Relaxed structures: Fm-3m TaC(100) on P-421m AgYTe2(001)

5 cells of TaC(100) on 1 of AgYTe2(001), with [031] along [100]; the film is strained by +1.1% and +1.1% in the plane and −0.1% along its normal. The learned potential PET-MAD placed the film on the substrate, for up to three pairs of terminations. DFT then relaxed up to 6 Å on each side of the interface, with the rest of the substrate held and the rest of the film rigid, and the same atoms of each slab alone.

The interface (10 Ag, 30 C, 30 Ta, 20 Te and 10 Y atoms), relaxed in r2SCAN+rVV10:
100
Lattice="7.1244 0 0 0 7.1244 0 0 0 50.4" pbc="T T F"
Te 2.019 1.553 7.69
Te 5.11 5.587 7.689
Y 7.122 3.567 8.549
Ag 3.559 3.57 9.043
Ag 0.001 0.004 9.05
Y 3.564 0.001 9.854
Te 5.609 2.054 10.519
Te 1.514 5.077 10.52
Te 2.12 1.442 12.386
Te 5.004 5.682 12.386
Y 0 3.562 12.772
Ag 0 0 13.71
Ag 3.562 3.562 13.71
Y 3.562 0 14.647
Te 5.682 2.12 15.034
Te 1.442 5.004 15.034
Te 2.12 1.442 17.019
Te 5.004 5.682 17.019
Y 0 3.562 17.406
Ag 0 0 18.343
Ag 3.562 3.562 18.343
Y 3.562 0 19.281
Te 5.682 2.12 19.668
Te 1.442 5.004 19.668
Te 2.12 1.442 21.653
Te 5.004 5.682 21.653
Y 0 3.562 22.04
Ag 0 0 22.977
Ag 3.562 3.562 22.977
Y 3.562 0 23.915
Te 5.657 2.113 24.259
Te 1.458 5.004 24.277
Te 2.062 1.355 26.328
Te 5.048 5.822 26.367
Y 7.073 3.559 26.535
Ag 3.598 3.563 27.318
Ag 0.017 7.123 27.94
Te 1.499 4.835 28.728
Y 3.437 7.096 28.692
Te 5.611 2.216 28.782
C 2.615 6.691 31.421
C 1.16 2.382 31.534
C 4.012 3.803 31.548
C 5.445 0.928 31.595
Ta 1.88 4.521 31.62
C 6.845 5.239 31.557
Ta 0.449 0.256 31.679
Ta 3.298 1.691 31.707
Ta 6.132 3.075 31.652
Ta 4.763 5.939 31.702
C 0.456 0.246 33.754
Ta 5.448 0.971 33.826
C 3.29 1.658 33.765
Ta 1.167 2.415 33.803
C 6.145 3.094 33.779
Ta 4.002 3.81 33.818
C 1.881 4.518 33.772
Ta 6.872 5.194 33.812
C 4.732 5.945 33.76
Ta 2.582 6.635 33.777
Ta 0.45 0.24 35.976
C 5.434 0.951 36.024
Ta 3.304 1.675 35.984
C 1.163 2.372 36.013
Ta 6.149 3.092 35.98
C 4.011 3.805 36.022
Ta 1.869 4.519 35.98
C 6.861 5.233 36.017
Ta 4.721 5.929 35.989
C 2.586 6.655 36.001
C 0.448 0.24 38.215
Ta 5.436 0.953 38.215
C 3.298 1.665 38.215
Ta 1.161 2.378 38.215
C 6.148 3.09 38.215
Ta 4.011 3.803 38.215
C 1.873 4.515 38.215
Ta 6.86 5.227 38.215
C 4.723 5.94 38.215
Ta 2.586 6.652 38.215
Ta 0.448 0.239 40.382
Ta 3.298 1.664 40.382
Ta 6.148 3.089 40.382
Ta 1.873 4.514 40.382
Ta 4.723 5.939 40.382
C 5.435 0.952 40.456
C 1.16 2.377 40.456
C 4.01 3.802 40.456
C 6.86 5.227 40.456
C 2.585 6.652 40.456
Ta 5.439 0.956 42.509
Ta 1.164 2.381 42.509
Ta 4.014 3.806 42.509
Ta 6.864 5.231 42.509
Ta 2.589 6.656 42.509
C 0.452 0.241 42.722
C 3.301 1.666 42.722
C 6.151 3.091 42.722
C 1.876 4.516 42.722
C 4.726 5.941 42.722

The strained slab of Fm-3m TaC(100) alone (30 C and 30 Ta atoms), relaxed in r2SCAN+rVV10:
60
Lattice="7.1244 0 0 0 7.1244 0 0 0 25.6" pbc="T T F"
C 5.413 0.93 7.213
C 1.138 2.355 7.213
C 3.988 3.779 7.213
C 6.838 5.204 7.213
C 2.563 6.629 7.213
Ta 0.425 0.217 7.391
Ta 3.275 1.642 7.391
Ta 6.125 3.067 7.391
Ta 1.85 4.492 7.391
Ta 4.7 5.917 7.391
C 0.425 0.217 9.448
C 3.275 1.642 9.448
C 6.125 3.067 9.448
C 1.85 4.492 9.448
C 4.7 5.916 9.448
Ta 5.412 0.93 9.514
Ta 1.138 2.354 9.514
Ta 3.987 3.779 9.514
Ta 6.837 5.204 9.514
Ta 2.563 6.629 9.514
Ta 0.425 0.217 11.664
C 5.412 0.93 11.712
Ta 3.275 1.642 11.664
C 1.138 2.355 11.712
Ta 6.125 3.067 11.664
C 3.987 3.78 11.712
Ta 1.85 4.492 11.664
C 6.837 5.205 11.712
Ta 4.7 5.917 11.664
C 2.562 6.63 11.712
C 0.426 0.217 13.906
Ta 5.413 0.93 13.906
C 3.275 1.642 13.906
Ta 1.138 2.355 13.906
C 6.125 3.067 13.906
Ta 3.988 3.779 13.906
C 1.851 4.492 13.906
Ta 6.838 5.204 13.906
C 4.7 5.917 13.906
Ta 2.563 6.629 13.906
Ta 0.426 0.216 16.073
C 5.412 0.929 16.147
Ta 3.275 1.641 16.073
C 1.137 2.354 16.147
Ta 6.125 3.066 16.073
C 3.987 3.779 16.147
Ta 1.851 4.491 16.073
C 6.837 5.204 16.147
Ta 4.7 5.916 16.073
C 2.562 6.629 16.147
Ta 5.416 0.933 18.2
Ta 1.141 2.358 18.2
Ta 3.991 3.783 18.2
Ta 6.841 5.208 18.2
Ta 2.566 6.633 18.2
C 0.429 0.218 18.413
C 3.279 1.643 18.413
C 6.128 3.068 18.413
C 1.854 4.493 18.413
C 4.703 5.918 18.413
